Relaxed surfaces of YSc2SbGe6Te12 (C2/m)

Miller indices refer to the conventional cell with roughly a = 7.3 Å, b = 12.8 Å, c = 14.5 Å, beta = 99.5°. A slab's termination, or an adsorbate's site, needn't be the most stable one. Unless it was free, the lattice is the bulk crystal's, which may come from another functional.

A (13-3) slab (24 Ge, 4 Sb, 8 Sc, 48 Te and 4 Y atoms), relaxed in r2SCAN with the first 44 atoms held:
88
Lattice="12.6893 0 0 -4.2345 17.4266 0 0 0 30.532" pbc="T T F"
Ge 2.063 6.114 13.589
Ge 10.763 6.123 13.578
Sb 2.193 1.63 13.749
Sc 10.618 1.596 13.7
Te 8.553 3.674 13.733
Y 6.421 10.343 13.749
Te 0.077 12.604 13.717
Te 4.325 12.58 13.695
Te 8.518 12.586 13.691
Ge 6.431 14.458 13.742
Te 0.158 16.896 13.678
Te 8.449 16.945 13.667
Sc 6.457 1.663 13.798
Te 4.392 3.741 13.832
Te -0.006 3.79 13.82
Ge 6.41 6.228 13.756
Te 0.075 8.082 13.781
Te 4.323 8.1 13.807
Te 8.516 8.106 13.803
Te 4.288 17.012 13.765
Ge -1.911 14.572 13.909
Ge 2.078 14.563 13.92
Ge 4.433 8.191 16.612
Ge 8.423 8.183 16.623
Te 10.752 1.538 16.712
Te 6.354 1.587 16.701
Sc 4.289 3.665 16.734
Te -2.004 14.648 16.729
Te 2.188 14.655 16.725
Te 2.193 1.654 16.799
Sc 0.128 3.732 16.832
Sb 8.553 3.698 16.783
Te 2.223 5.743 16.767
Ge 0.081 8.297 16.79
Te -2.006 10.168 16.841
Te 2.186 10.175 16.837
Te 6.435 10.15 16.815
Y 0.091 12.412 16.783
Te 6.437 14.673 16.751
Ge 0.101 16.526 16.776
Te 10.752 5.81 16.865
Te 6.354 5.858 16.854
Ge 4.448 16.64 16.943
Ge 8.438 16.632 16.954
Te 0.153 8.538 7.652
Ge -1.295 10.76 8.229
Ge 1.486 10.832 8.234
Ge 0.048 12.062 10.396
Te -2.076 14.884 10.521
Te 2.189 1.505 10.647
Te 2.01 14.88 10.636
Y 0.123 8.18 10.655
Te 6.43 10.61 10.698
Te 6.571 14.758 10.702
Te 10.791 1.535 10.803
Te 6.226 1.559 10.8
Te 10.639 6.024 10.835
Te -2.034 10.359 10.83
Te 2.225 10.439 10.848
Sc -0.03 16.878 10.833
Te 2.161 5.928 10.867
Sc -4.062 16.927 10.889
Sb 4.012 16.986 10.924
Ge -0.046 4.189 10.999
Ge 4.505 12.546 10.964
Ge 8.355 12.628 10.965
Ge 10.792 1.139 19.533
Sb 2.499 5.769 19.608
Sc 10.573 5.828 19.643
Ge -1.843 10.126 19.567
Ge 2.006 10.209 19.568
Te -0.044 3.793 19.729
Te 4.52 3.769 19.732
Sc 6.541 5.876 19.699
Te 4.287 12.315 19.684
Te 8.545 12.395 19.702
Te 8.562 16.731 19.697
Te 4.351 16.827 19.665
Te -0.06 7.997 19.83
Te 0.081 12.145 19.834
Te 8.557 3.823 19.885
Te 4.501 7.874 19.896
Y 6.389 14.574 19.877
Te 8.588 7.87 20.011
Ge 6.464 10.692 20.136
Ge 5.025 11.923 22.298
Ge 7.807 11.994 22.303
Te 6.359 14.216 22.88

A (13-3) slab (24 Ge, 4 Sb, 8 Sc, 48 Te and 4 Y atoms), relaxed in r2SCAN with the first 44 atoms held:
88
Lattice="12.6893 0 0 -4.2345 17.4266 0 0 0 24.7432" pbc="T T F"
Ge -2.262 11.129 10.694
Ge 6.437 11.138 10.684
Te -0.014 0.193 10.823
Te 4.234 0.168 10.801
Te 8.427 0.175 10.797
Ge 6.34 2.046 10.848
Te 0.067 4.485 10.784
Te 8.358 4.533 10.772
Sc 6.293 6.611 10.806
Te 4.227 8.689 10.839
Te 4.197 4.6 10.871
Sb 10.557 6.645 10.855
Sc 2.132 6.678 10.904
Te 0.067 8.756 10.937
Te 8.358 8.805 10.926
Ge 2.085 11.243 10.862
Te -0.003 13.115 10.913
Te 4.19 13.121 10.909
Te 8.438 13.097 10.887
Y 2.095 15.358 10.855
Ge 1.987 2.152 11.026
Ge 10.687 2.16 11.015
Ge 0.108 13.206 13.717
Ge 4.097 13.198 13.728
Te 2.097 2.243 13.83
Te 10.594 2.237 13.834
Te 2.028 6.602 13.806
Te 6.426 6.553 13.817
Sc -0.037 8.68 13.84
Y 0 0 13.888
Te 6.346 2.261 13.857
Ge 0.01 4.115 13.882
Te 10.557 6.669 13.905
Sb 4.227 8.713 13.888
Sc 8.491 8.747 13.937
Te -2.102 10.758 13.872
Ge 8.444 13.312 13.895
Te -2.139 15.19 13.942
Te 2.109 15.165 13.92
Te 6.357 15.183 13.947
Ge 4.357 4.229 14.049
Te 6.426 10.825 13.971
Te 2.028 10.873 13.96
Ge 8.347 4.22 14.06
Te 1.958 2.547 7.641
Te 10.527 2.641 7.604
Te -2.183 15.491 7.706
Te 6.343 15.487 7.701
Te 6.412 2.429 7.847
Te 2.087 15.467 7.847
Te 10.557 6.643 7.87
Te 6.492 6.676 7.946
Te 6.355 11.03 7.918
Te -2.213 11.067 7.93
Ge 8.428 17.234 7.914
Sb 4.182 4.258 8.005
Sc -0.126 4.519 7.973
Sc 8.487 4.57 8.006
Te 1.959 6.742 7.98
Y 8.439 13.392 7.983
Ge 0.047 17.336 8.037
Ge 4.134 17.326 8.046
Ge 0.211 9.015 8.147
Ge 3.985 8.985 8.077
Ge 8.371 9.115 8.108
Te 2.107 10.982 8.056
Ge 6.414 6.243 16.635
Ge 1.884 6.343 16.596
Te -0.012 4.376 16.687
Ge 10.8 6.373 16.666
Sc 6.297 10.788 16.737
Sb -2.087 11.1 16.738
Ge -2.187 15.449 16.706
Ge 6.416 15.458 16.698
Y 6.345 1.965 16.76
Te 4.308 4.291 16.814
Te 8.429 4.328 16.825
Te 0.136 8.616 16.763
Te 8.292 8.682 16.798
Sc 2.221 10.839 16.771
Ge 2.121 15.551 16.829
Te 4.228 8.715 16.873
Te 8.372 12.929 16.897
Te 8.463 17.317 16.896
Te 0.043 17.293 17.037
Te 4.206 17.297 17.043
Te 4.257 12.717 17.139
Te 0.137 12.811 17.102

A (001) slab (6 Ge, 1 Sb, 2 Sc, 12 Te and 1 Y atoms), relaxed in r2SCAN with the first 6 atoms held:
22
Lattice="7.3174 0 0 3.6587 6.3674 0 0 0 27.6467" pbc="T T F"
Te 0.036 0 12.932
Te 3.726 2.104 12.94
Te 7.385 4.263 12.94
Ge 2.633 0 14.444
Ge 6.082 2.006 14.457
Ge 9.741 4.362 14.457
Ge 6.579 0 7.631
Ge 4.127 1.414 7.637
Ge 7.785 4.953 7.637
Te 6.181 2.143 9.245
Te 2.522 4.224 9.245
Te 2.478 0 9.259
Y 4.958 0 10.922
Te 4.829 0 16.314
Te 1.379 2.236 16.384
Te 5.038 4.131 16.384
Sc 3.731 2.171 18.181
Sc 7.39 4.197 18.181
Sb 0.158 0 18.333
Te 2.601 0 19.798
Te 6.172 2.129 19.801
Te 2.513 4.238 19.801

A (021) slab (12 Ge, 2 Sb, 4 Sc, 24 Te and 2 Y atoms), relaxed in r2SCAN with the first 17 atoms held:
44
Lattice="7.3174 0 0 -1.2719 15.743 0 0 0 27.5449" pbc="T T F"
Te 6.081 6.008 11.621
Sc 2.465 0.256 11.769
Te 4.863 10.302 12.022
Ge 1.361 4.625 12.232
Te 3.581 14.446 12.455
Te 3.582 2.737 13.067
Te 2.454 6.852 13.548
Ge 6.166 12.603 13.473
Sb 6.124 1.142 13.772
Te 1.204 11.175 13.997
Ge 4.81 5.425 14.072
Te 0.077 15.29 14.478
Te 0.078 3.582 15.09
Ge 2.297 13.402 15.313
Te 6.113 7.725 15.523
Sc 2.465 2.028 15.776
Te 4.895 12.019 15.924
Ge 2.526 10.209 7.851
Te 4.698 8.661 8.146
Sb 1.423 14.233 8.259
Te 3.825 12.727 8.584
Te 3.817 0.92 9.114
Ge 5.907 10.685 9.559
Te 2.417 5.119 9.706
Te 1.192 9.49 10.128
Sc 4.793 15.139 10.078
Ge 4.673 3.898 10.597
Te -0.032 13.576 10.602
Te 0.152 1.685 10.887
Y 3.617 7.612 10.862
Ge 2.466 11.666 11.516
Te 4.871 0.491 16.367
Ge 1.087 6.263 16.406
Te 3.758 4.357 16.85
Y -0.078 10.284 16.859
Ge -0.848 14.594 17.075
Te 2.338 8.557 17.431
Sc 6.155 2.879 17.452
Te 1.257 12.939 17.774
Ge 5.114 7 17.998
Te 1.153 1.309 18.243
Te -0.056 5.308 18.823
Te 6.034 9.308 19.401
Ge 0.973 7.858 19.702

A (010) slab (12 Ge, 2 Sb, 4 Sc, 24 Te and 2 Y atoms), relaxed in r2SCAN with the first 22 atoms held:
44
Lattice="7.3174 0 0 2.3868 14.3978 0 0 0 27.9479" pbc="T T F"
Ge 6.166 3.403 11.76
Ge 3.538 10.994 11.76
Te 1.204 1.886 11.858
Te 3.581 5.501 11.945
Sc 1.193 7.199 11.945
Te 6.123 8.897 11.945
Te 8.5 12.512 11.858
Te 7.24 5.501 13.93
Sc 4.852 7.199 13.931
Te 2.465 8.897 13.93
Te 4.863 1.886 14.017
Te 4.841 12.512 14.017
Ge 2.507 3.403 14.116
Ge 7.197 10.994 14.116
Y 3.659 0 16.121
Te 1.236 1.879 16.121
Ge 5.956 3.39 16.121
Te 3.736 5.455 16.121
Sb 1.193 7.199 16.121
Te 5.968 8.943 16.121
Ge 3.748 11.008 16.121
Te 8.468 12.519 16.121
Te 1.108 1.966 7.629
Te 8.596 12.432 7.629
Ge 6.206 3.475 7.995
Ge 3.498 10.923 7.995
Y 0 0 9.673
Te 4.874 1.855 9.755
Ge 2.201 3.315 9.765
Te 7.388 5.406 9.768
Te 2.316 8.992 9.768
Ge 7.503 11.082 9.765
Te 4.83 12.543 9.755
Sb 4.852 7.199 10.054
Ge 2.761 3.699 18.147
Ge 6.943 10.699 18.147
Te 4.894 1.945 18.181
Te 7.194 5.452 18.204
Te 2.51 8.945 18.204
Te 4.81 12.453 18.181
Sc 4.852 7.199 18.522
Sc 1.193 7.199 19.904
Te 3.446 5.544 20.366
Te 6.258 8.854 20.366

A (11-1) slab (12 Ge, 2 Sb, 4 Sc, 24 Te and 2 Y atoms), relaxed in r2SCAN:
44
Lattice="7.3437 0 0 -2.4565 15.0191 0 0 0 27.1313" pbc="T T F"
Ge 4.864 4.493 7.742
Te 2.562 3.06 7.931
Te 1.037 10.128 7.856
Te 3.945 6.962 8.732
Sc -1.181 8.817 8.913
Te 2.448 14.411 9.037
Ge 1.338 4.97 9.493
Ge 0.238 12.951 9.713
Te 6.159 3.63 10.011
Te 4.879 11 10.021
Sb 2.318 9.427 10.301
Y 3.703 1.761 10.457
Te 1.27 0.006 11.042
Te -0.083 7.702 11.176
Ge 4.826 5.837 11.27
Ge 3.542 13.695 11.504
Te 2.458 4.278 11.874
Te 1.166 11.605 12.081
Sc -1.377 9.98 12.548
Te 4.91 0.691 13.07
Te 3.745 8.277 13.093
Ge 0.11 14.254 13.373
Ge 1.184 6.183 13.758
Te 4.892 12.16 14.038
Te 6.184 4.727 14.062
Sc 2.671 10.456 14.583
Te 0.128 8.832 15.05
Te 1.292 1.14 15.257
Ge 5.096 6.742 15.627
Ge 3.811 14.6 15.861
Te 1.377 12.735 15.955
Te 2.481 5.412 16.089
Y 0.048 3.657 16.674
Sb -1.024 11.01 16.83
Te 4.935 1.788 17.12
Te 3.758 9.437 17.11
Ge 1.056 7.486 17.419
Ge 2.413 0.448 17.638
Te 6.19 6.026 18.095
Sc 2.475 11.62 18.219
Te 4.693 13.475 18.399
Te 1.188 2.358 19.2
Te 0.257 10.309 19.275
Ge 6.23 0.925 19.389

A (110) slab (24 Ge, 4 Sb, 8 Sc, 48 Te and 4 Y atoms), relaxed in r2SCAN:
88
Lattice="14.5943 0 0 -1.1967 14.6385 0 0 0 27.8601" pbc="T T F"
Te 8.007 6.681 7.837
Sb 6.289 8.827 7.982
Te 7.443 14.002 7.965
Te 11.845 2.176 8.424
Te 11.394 9.519 8.438
Ge 9.301 11.862 8.495
Ge 10.177 4.306 8.593
Te 0.775 4.935 9.024
Te 0.296 12.33 8.979
Ge 2.511 2.833 9.417
Ge 1.841 10.182 9.426
Te 4.295 7.587 9.547
Te 4.833 0.294 9.55
Sc 6.352 5.583 9.889
Sc 5.64 13.011 9.882
Ge 9.962 0.799 9.993
Te 8.013 3.185 10.041
Te 7.406 10.485 10.126
Ge 9.848 8.32 10.222
Te 10.649 13.124 10.509
Te 11.339 5.757 10.606
Y 13.32 3.46 10.728
Y 12.81 10.895 10.685
Te 0.941 1.302 11.031
Te 0.266 8.628 11.043
Ge 1.553 13.588 11.124
Te 4.271 3.982 11.328
Ge 1.838 6.088 11.253
Te 3.638 11.268 11.366
Sc 6.054 1.653 11.785
Sc 5.463 8.964 11.921
Te 7.454 6.844 12.118
Te 6.834 14.154 12.116
Ge 9.684 4.307 12.39
Ge 9.194 11.687 12.408
Te 10.822 9.475 12.635
Te 11.369 2.147 12.692
Te 0.231 4.878 13.133
Te -0.413 12.216 13.106
Ge 1.179 10.037 13.294
Ge 1.877 2.551 13.383
Te 4.235 0.43 13.716
Te 3.631 7.723 13.716
Sb 5.566 5.355 13.932
Sb 4.84 12.644 13.928
Te 7.367 2.931 14.144
Te 6.775 10.276 14.144
Ge 9.726 0.81 14.477
Ge 9.227 7.962 14.566
Te 10.175 13.121 14.727
Te 10.818 5.784 14.754
Te 0.234 1.214 15.168
Te -0.417 8.524 15.225
Ge 1.212 6.312 15.452
Ge 0.722 13.692 15.47
Te 3.571 3.845 15.744
Te 2.952 11.155 15.742
Sc 4.943 9.035 15.939
Sc 5.549 1.707 16.075
Te 6.768 6.731 16.494
Te 6.135 14.017 16.532
Ge 8.568 11.911 16.607
Ge 8.853 4.411 16.736
Te 10.661 2.058 16.829
Te 10.14 9.371 16.817
Y 11.68 14.539 17.132
Y 12.19 7.104 17.176
Te -0.933 12.242 17.254
Te -0.244 4.875 17.351
Ge 0.558 9.679 17.638
Te 2.999 7.514 17.734
Te 3.589 0.176 17.819
Ge 1.64 2.562 17.867
Sc 4.766 4.988 17.978
Sc 4.054 12.416 17.971
Te 6.769 3.066 18.31
Te 6.111 10.412 18.313
Ge 9.091 0.527 18.443
Ge 8.564 7.817 18.434
Te 9.631 13.064 18.836
Te 10.109 5.669 18.881
Ge 0.229 13.693 19.267
Te 14.352 1.184 19.437
Ge 1.105 6.137 19.365
Te 13.606 8.48 19.422
Te 2.963 3.997 19.895
Sb 4.116 9.172 19.878
Te 2.399 11.318 20.023

A (101) slab (24 Ge, 4 Sb, 8 Sc, 48 Te and 4 Y atoms), relaxed in r2SCAN with the first 44 atoms held:
88
Lattice="12.7347 0 0 0 17.3629 0 0 0 24.7553" pbc="T T F"
Ge 4.362 17.229 10.684
Ge 8.373 17.229 10.684
Te 2.104 6.327 10.805
Te 6.367 6.338 10.836
Te 10.631 6.327 10.805
Te 2.191 10.653 10.756
Te 10.543 10.653 10.756
Te 6.367 14.842 10.812
Te 6.367 1.841 10.885
Te 2.104 1.853 10.916
Te 10.631 1.853 10.916
Y 0 4.09 10.861
Ge 0 8.185 10.871
Te 6.367 10.701 10.91
Sb 0 12.771 10.861
Sc 4.177 12.771 10.861
Sc 8.558 12.771 10.861
Ge 0 17.357 10.851
Ge 4.362 8.313 11.038
Ge 8.373 8.313 11.038
Te 2.191 14.89 10.966
Te 10.543 14.89 10.966
Ge 2.006 1.911 13.718
Ge 10.729 1.911 13.718
Te 4.263 8.372 13.839
Te 8.471 8.372 13.839
Te 4.176 12.697 13.79
Te 8.559 12.697 13.79
Te 0 16.886 13.845
Ge 6.367 2.039 13.884
Te 0 3.886 13.919
Y 6.367 6.135 13.895
Te 0 8.383 13.87
Ge 6.367 10.23 13.905
Te 0 12.746 13.944
Sc 2.191 14.816 13.895
Sb 6.367 14.816 13.895
Sc 10.544 14.816 13.895
Te 4.263 3.897 13.95
Te 8.471 3.897 13.95
Te 4.176 16.935 14
Te 8.559 16.935 14
Ge 2.006 10.358 14.071
Ge 10.729 10.358 14.071
Te 4.128 8.672 7.645
Te 8.607 8.672 7.645
Te 4.27 4.227 7.72
Te 8.465 4.227 7.72
Te 0 12.825 7.841
Te 0 4.222 7.854
Ge 6.367 5.957 7.917
Te 0 8.748 7.864
Te 4.307 17.138 7.92
Te 8.428 17.138 7.92
Y 6.367 2.172 7.986
Sb 6.367 10.432 7.987
Sc 2.165 10.696 7.989
Sc 10.569 10.696 7.989
Te 4.121 12.819 8.001
Te 8.614 12.819 8.001
Ge 6.367 15.212 8.033
Ge 2.045 6.105 8.052
Ge 10.69 6.105 8.052
Te 0 17.114 8.056
Ge 1.973 15.172 8.159
Ge 10.762 15.172 8.159
Ge 4.395 12.415 16.596
Ge 8.34 12.415 16.596
Ge 4.322 4.12 16.703
Ge 8.412 4.12 16.703
Te 6.367 10.473 16.699
Ge 0 12.375 16.723
Ge 0 4.267 16.838
Y 0 8.052 16.77
Te 2.061 10.449 16.835
Te 10.674 10.449 16.835
Te 2.246 14.768 16.755
Te 10.489 14.768 16.755
Sc 4.202 16.891 16.767
Sc 8.533 16.891 16.767
Sb 0 17.155 16.768
Te 6.367 1.477 16.891
Te 6.367 6.003 16.901
Te 6.367 14.762 16.914
Te 2.097 5.997 17.036
Te 10.637 5.997 17.036
Te 2.239 1.552 17.11
Te 10.495 1.552 17.11

A (111) slab (12 Ge, 2 Sb, 4 Sc, 24 Te and 2 Y atoms), relaxed in r2SCAN:
44
Lattice="7.3437 0 0 -2.5089 16.6762 0 0 0 27.6617" pbc="T T F"
Ge 0.187 4.916 7.85
Te 2.444 6.35 8.234
Te 1.259 2.297 8.493
Ge 3.442 3.987 9.382
Sc 2.562 0.094 9.79
Te 0.053 9.716 10.15
Te 4.941 1.395 10.231
Te 6.216 5.405 10.185
Te 0.967 14.143 10.173
Y 1.274 7.062 10.936
Ge 0.179 3.083 11.132
Ge 2.311 10.823 11.155
Sb 3.399 15.474 11.261
Te 2.553 4.388 11.959
Te 3.675 8.675 12.022
Te 4.895 12.854 12.097
Te 1.228 0.28 12.187
Ge -1.063 9.884 12.681
Sc -0.175 14.362 12.923
Ge 3.873 2.057 13.041
Te 1.332 11.855 13.683
Te 0.029 7.542 13.753
Te 6.152 3.402 13.909
Te 2.341 15.765 13.978
Ge 2.309 8.887 14.621
Sc 3.847 13.258 14.738
Ge -0.099 1.06 14.981
Te 4.953 10.664 15.474
Te 2.506 2.269 15.64
Te -1.223 14.766 15.565
Te 3.629 6.555 15.702
Sb 0.273 12.146 16.4
Ge 3.87 0.121 16.506
Ge 6.002 7.861 16.529
Y 4.908 3.882 16.725
Te 1.24 9.549 17.43
Te 6.128 1.228 17.512
Te -0.035 5.539 17.477
Te 2.706 13.477 17.489
Sc 3.619 10.85 17.872
Ge 2.739 6.957 18.28
Te 4.922 8.647 19.168
Te 3.737 4.594 19.428
Ge 5.994 6.027 19.812
